Relaxed structures from a DFT study of AlH3(N(CH3)3) adsorbed on Al-terminated θ-CuAl2(001)

They can include metastable forms and reference structures, such as a clean host or a free molecule. Learned potentials proposed many of the starting structures, and made any amorphous part.

A slab (Al65C3Cu24H12N), relaxed in rev-vdW-DF2 with the first 48 atoms held:
105
Lattice="12.0884 0 0 0 12.0884 0 0 0 25" pbc="T T F"
Al 3.979 0.957 6
Al 10.023 0.957 6
Al 0.957 2.065 6
Al 7.001 2.065 6
Al 5.088 3.979 6
Al 11.132 3.979 6
Al 2.065 5.088 6
Al 8.11 5.088 6
Al 3.979 7.001 6
Al 10.023 7.001 6
Al 0.957 8.11 6
Al 7.001 8.11 6
Al 5.088 10.023 6
Al 11.132 10.023 6
Al 2.065 11.132 6
Al 8.11 11.132 6
Cu 0 0 7.218
Cu 6.044 0 7.218
Cu 3.022 3.022 7.218
Cu 9.066 3.022 7.218
Cu 0 6.044 7.218
Cu 6.044 6.044 7.218
Cu 3.022 9.066 7.218
Cu 9.066 9.066 7.218
Al 2.065 0.957 8.435
Al 8.11 0.957 8.435
Al 5.088 2.065 8.435
Al 11.132 2.065 8.435
Al 0.957 3.979 8.435
Al 7.001 3.979 8.435
Al 3.979 5.088 8.435
Al 10.023 5.088 8.435
Al 2.065 7.001 8.435
Al 8.11 7.001 8.435
Al 5.088 8.11 8.435
Al 11.132 8.11 8.435
Al 0.957 10.023 8.435
Al 7.001 10.023 8.435
Al 3.979 11.132 8.435
Al 10.023 11.132 8.435
Cu 0 0 9.653
Cu 6.044 0 9.653
Cu 3.022 3.022 9.653
Cu 9.066 3.022 9.653
Cu 0 6.044 9.653
Cu 6.044 6.044 9.653
Cu 3.022 9.066 9.653
Cu 9.066 9.066 9.653
Al 3.956 0.965 10.847
Al 10.008 0.967 10.823
Al 0.953 2.073 10.85
Al 6.974 2.089 10.776
Al 11.142 3.964 10.787
Al 8.123 5.086 10.826
Al 3.975 6.975 10.795
Al 10.024 6.988 10.826
Al 0.967 8.121 10.83
Al 6.989 8.118 10.823
Al 5.079 10.014 10.831
Al 11.148 10.024 10.826
Al 2.074 11.149 10.778
Al 8.109 11.15 10.824
Al 5.064 3.986 10.854
Al 2.09 5.07 10.871
Cu 12.058 0.029 12.133
Cu 2.991 3.003 12.141
Cu 9.031 3.031 12.115
Cu 6.091 6.041 12.11
Cu 0.034 6.082 12.133
Cu 3.024 9.065 12.12
Cu 9.069 9.074 12.131
Cu 6.003 12.065 12.127
Al 2.236 6.902 13.043
Al 8.048 0.982 13.129
Al 11.135 2.154 13.074
Al 6.896 3.869 13.062
Al 10.068 5.064 13.137
Al 8.214 6.937 13.092
Al 5.081 8.074 13.138
Al 11.21 8.211 13.089
Al 6.931 9.947 13.091
Al 0.983 10.078 13.136
Al 3.816 11.222 13.051
Al 9.925 11.215 13.085
Al 0.866 4.041 13.206
Al 1.935 0.985 13.289
Al 5.074 1.971 13.257
Al 4.204 5.063 13.344
Al 3.045 3.138 14.741
H 4.376 1.9 14.84
H 1.529 4.085 14.813
H 1.992 1.713 14.905
H 5.284 4.175 16.509
H 3.268 5.568 16.544
N 3.312 3.47 16.811
H 5.162 2.438 16.899
H 1.698 4.836 16.969
C 4.761 3.433 17.129
C 2.776 4.808 17.167
H 2.994 1.436 17.297
H 1.531 2.456 17.339
C 2.602 2.421 17.579
H 4.916 3.661 18.197
H 2.966 5.016 18.233
H 2.742 2.579 18.662

A slab (Al65C3Cu24H12N), relaxed in rev-vdW-DF2 with the first 48 atoms held:
105
Lattice="12.0884 0 0 0 12.0884 0 0 0 25" pbc="T T F"
Al 3.979 0.957 6
Al 10.023 0.957 6
Al 0.957 2.065 6
Al 7.001 2.065 6
Al 5.088 3.979 6
Al 11.132 3.979 6
Al 2.065 5.088 6
Al 8.11 5.088 6
Al 3.979 7.001 6
Al 10.023 7.001 6
Al 0.957 8.11 6
Al 7.001 8.11 6
Al 5.088 10.023 6
Al 11.132 10.023 6
Al 2.065 11.132 6
Al 8.11 11.132 6
Cu 0 0 7.218
Cu 6.044 0 7.218
Cu 3.022 3.022 7.218
Cu 9.066 3.022 7.218
Cu 0 6.044 7.218
Cu 6.044 6.044 7.218
Cu 3.022 9.066 7.218
Cu 9.066 9.066 7.218
Al 2.065 0.957 8.435
Al 8.11 0.957 8.435
Al 5.088 2.065 8.435
Al 11.132 2.065 8.435
Al 0.957 3.979 8.435
Al 7.001 3.979 8.435
Al 3.979 5.088 8.435
Al 10.023 5.088 8.435
Al 2.065 7.001 8.435
Al 8.11 7.001 8.435
Al 5.088 8.11 8.435
Al 11.132 8.11 8.435
Al 0.957 10.023 8.435
Al 7.001 10.023 8.435
Al 3.979 11.132 8.435
Al 10.023 11.132 8.435
Cu 0 0 9.653
Cu 6.044 0 9.653
Cu 3.022 3.022 9.653
Cu 9.066 3.022 9.653
Cu 0 6.044 9.653
Cu 6.044 6.044 9.653
Cu 3.022 9.066 9.653
Cu 9.066 9.066 9.653
Al 3.965 0.968 10.824
Al 10.001 0.964 10.848
Al 0.931 2.088 10.776
Al 5.098 3.963 10.786
Al 2.077 5.086 10.827
Al 3.978 6.988 10.827
Al 10.019 6.975 10.797
Al 0.944 8.118 10.823
Al 7.01 8.122 10.828
Al 5.103 10.025 10.827
Al 11.123 10.014 10.832
Al 8.119 11.149 10.779
Al 2.066 11.151 10.824
Al 6.998 2.072 10.85
Al 11.109 3.984 10.851
Al 8.134 5.069 10.873
Cu 6.014 0.029 12.134
Cu 2.987 3.031 12.114
Cu 9.036 3 12.14
Cu 0.044 6.041 12.111
Cu 6.076 6.081 12.133
Cu 3.026 9.073 12.131
Cu 9.068 9.065 12.12
Cu 12.048 12.065 12.127
Al 8.27 6.91 13.046
Al 2.004 0.983 13.128
Al 5.09 2.154 13.074
Al 0.85 3.869 13.059
Al 4.021 5.065 13.136
Al 2.167 6.937 13.092
Al 11.126 8.077 13.137
Al 5.168 8.21 13.088
Al 0.889 9.948 13.091
Al 7.029 10.078 13.136
Al 3.88 11.215 13.084
Al 9.861 11.222 13.052
Al 6.91 4.04 13.204
Al 7.979 0.983 13.291
Al 11.12 1.969 13.258
Al 10.232 5.069 13.332
Al 9.089 3.135 14.738
H 10.43 1.903 14.844
H 7.584 4.095 14.805
H 8.027 1.717 14.905
H 11.098 4.63 16.495
H 11.446 2.89 16.676
H 8.818 5.444 16.714
N 9.396 3.412 16.81
C 10.829 3.719 17.047
H 9.634 1.337 17.149
H 7.508 4.313 17.149
C 8.571 4.544 17.294
H 7.97 1.946 17.362
C 9.03 2.17 17.533
H 11.007 3.865 18.125
H 8.77 4.725 18.365
H 9.214 2.292 18.614

A slab (Al65C3Cu24H12N), relaxed in rev-vdW-DF2 with the first 48 atoms held:
105
Lattice="12.0884 0 0 0 12.0884 0 0 0 25" pbc="T T F"
Al 3.979 0.957 6
Al 10.023 0.957 6
Al 0.957 2.065 6
Al 7.001 2.065 6
Al 5.088 3.979 6
Al 11.132 3.979 6
Al 2.065 5.088 6
Al 8.11 5.088 6
Al 3.979 7.001 6
Al 10.023 7.001 6
Al 0.957 8.11 6
Al 7.001 8.11 6
Al 5.088 10.023 6
Al 11.132 10.023 6
Al 2.065 11.132 6
Al 8.11 11.132 6
Cu 0 0 7.218
Cu 6.044 0 7.218
Cu 3.022 3.022 7.218
Cu 9.066 3.022 7.218
Cu 0 6.044 7.218
Cu 6.044 6.044 7.218
Cu 3.022 9.066 7.218
Cu 9.066 9.066 7.218
Al 2.065 0.957 8.435
Al 8.11 0.957 8.435
Al 5.088 2.065 8.435
Al 11.132 2.065 8.435
Al 0.957 3.979 8.435
Al 7.001 3.979 8.435
Al 3.979 5.088 8.435
Al 10.023 5.088 8.435
Al 2.065 7.001 8.435
Al 8.11 7.001 8.435
Al 5.088 8.11 8.435
Al 11.132 8.11 8.435
Al 0.957 10.023 8.435
Al 7.001 10.023 8.435
Al 3.979 11.132 8.435
Al 10.023 11.132 8.435
Cu 0 0 9.653
Cu 6.044 0 9.653
Cu 3.022 3.022 9.653
Cu 9.066 3.022 9.653
Cu 0 6.044 9.653
Cu 6.044 6.044 9.653
Cu 3.022 9.066 9.653
Cu 9.066 9.066 9.653
Al 3.97 0.965 10.832
Al 0.931 2.069 10.795
Al 7.009 2.088 10.848
Al 5.105 3.97 10.778
Al 2.077 5.077 10.83
Al 8.117 5.091 10.85
Al 3.981 6.985 10.827
Al 10.008 6.991 10.786
Al 0.944 8.109 10.827
Al 7.012 8.125 10.823
Al 5.106 10.024 10.824
Al 11.13 10.011 10.827
Al 2.073 11.144 10.823
Al 8.133 11.159 10.775
Al 10.03 0.981 10.854
Al 11.114 3.954 10.871
Cu 6.021 0.041 12.127
Cu 3.021 3.02 12.12
Cu 9.046 3.054 12.14
Cu 0.038 6.01 12.133
Cu 6.074 6.075 12.133
Cu 3.03 9.063 12.131
Cu 9.075 9.102 12.115
Cu 12.084 12.043 12.111
Al 0.859 3.809 13.043
Al 2.03 0.964 13.138
Al 5.178 2.228 13.052
Al 4.035 5.059 13.137
Al 2.168 6.92 13.088
Al 8.199 6.999 13.074
Al 11.108 8.065 13.137
Al 5.171 8.209 13.084
Al 0.892 9.92 13.092
Al 7.027 10.086 13.129
Al 3.903 11.201 13.091
Al 9.91 11.24 13.061
Al 10.085 5.178 13.205
Al 8.011 0.973 13.262
Al 11.107 1.844 13.345
Al 7.029 4.11 13.291
Al 9.182 3.002 14.743
H 7.942 1.673 14.845
H 10.134 4.515 14.81
H 7.761 4.062 14.903
H 10.336 0.811 16.504
H 11.591 2.907 16.589
H 8.585 0.814 16.847
N 9.496 2.728 16.814
H 10.754 4.423 17.015
C 9.545 1.275 17.111
C 10.79 3.343 17.202
H 7.436 2.91 17.263
H 8.363 4.433 17.35
C 8.39 3.358 17.572
H 9.755 1.118 18.183
H 10.99 3.155 18.27
H 8.536 3.208 18.655

A slab (Al65C3Cu24H12N), relaxed in rev-vdW-DF2 with the first 48 atoms held:
105
Lattice="12.0884 0 0 0 12.0884 0 0 0 25" pbc="T T F"
Al 3.979 0.957 6
Al 10.023 0.957 6
Al 0.957 2.065 6
Al 7.001 2.065 6
Al 5.088 3.979 6
Al 11.132 3.979 6
Al 2.065 5.088 6
Al 8.11 5.088 6
Al 3.979 7.001 6
Al 10.023 7.001 6
Al 0.957 8.11 6
Al 7.001 8.11 6
Al 5.088 10.023 6
Al 11.132 10.023 6
Al 2.065 11.132 6
Al 8.11 11.132 6
Cu 0 0 7.218
Cu 6.044 0 7.218
Cu 3.022 3.022 7.218
Cu 9.066 3.022 7.218
Cu 0 6.044 7.218
Cu 6.044 6.044 7.218
Cu 3.022 9.066 7.218
Cu 9.066 9.066 7.218
Al 2.065 0.957 8.435
Al 8.11 0.957 8.435
Al 5.088 2.065 8.435
Al 11.132 2.065 8.435
Al 0.957 3.979 8.435
Al 7.001 3.979 8.435
Al 3.979 5.088 8.435
Al 10.023 5.088 8.435
Al 2.065 7.001 8.435
Al 8.11 7.001 8.435
Al 5.088 8.11 8.435
Al 11.132 8.11 8.435
Al 0.957 10.023 8.435
Al 7.001 10.023 8.435
Al 3.979 11.132 8.435
Al 10.023 11.132 8.435
Cu 0 0 9.653
Cu 6.044 0 9.653
Cu 3.022 3.022 9.653
Cu 9.066 3.022 9.653
Cu 0 6.044 9.653
Cu 6.044 6.044 9.653
Cu 3.022 9.066 9.653
Cu 9.066 9.066 9.653
Al 10.011 0.959 10.827
Al 6.99 2.081 10.786
Al 11.158 3.956 10.775
Al 2.088 5.08 10.848
Al 8.124 5.077 10.824
Al 3.97 6.983 10.778
Al 10.023 6.982 10.824
Al 0.965 8.119 10.832
Al 6.985 8.108 10.827
Al 5.077 10.011 10.829
Al 11.144 10.015 10.823
Al 8.11 11.145 10.827
Al 2.069 11.158 10.796
Al 3.954 0.975 10.872
Al 0.98 2.059 10.853
Al 5.09 3.972 10.85
Cu 12.044 0.004 12.111
Cu 3.053 3.043 12.14
Cu 9.101 3.014 12.115
Cu 6.074 6.015 12.133
Cu 0.041 6.068 12.127
Cu 3.02 9.068 12.12
Cu 9.063 9.059 12.131
Cu 6.011 12.051 12.133
Al 3.813 11.226 13.045
Al 8.066 0.98 13.136
Al 11.239 2.177 13.06
Al 6.998 3.89 13.074
Al 10.085 5.061 13.129
Al 2.228 6.91 13.052
Al 8.208 6.917 13.084
Al 5.06 8.054 13.137
Al 11.2 8.185 13.091
Al 6.921 9.921 13.088
Al 0.963 10.057 13.137
Al 9.92 11.196 13.092
Al 5.177 2.003 13.206
Al 1.85 0.979 13.34
Al 0.97 4.077 13.26
Al 4.11 5.06 13.292
Al 2.998 2.908 14.742
H 4.507 1.952 14.809
H 1.664 4.146 14.846
H 4.061 4.327 14.905
H 0.908 1.541 16.494
H 3.13 0.555 16.669
H 0.691 3.294 16.738
N 2.7 2.621 16.815
H 4.522 1.58 17.111
C 1.252 2.412 17.069
H 2.62 4.7 17.194
C 3.448 1.422 17.265
H 4.237 3.966 17.37
C 3.166 3.818 17.553
H 1.082 2.242 18.146
H 3.248 1.234 18.334
H 2.99 3.69 18.635
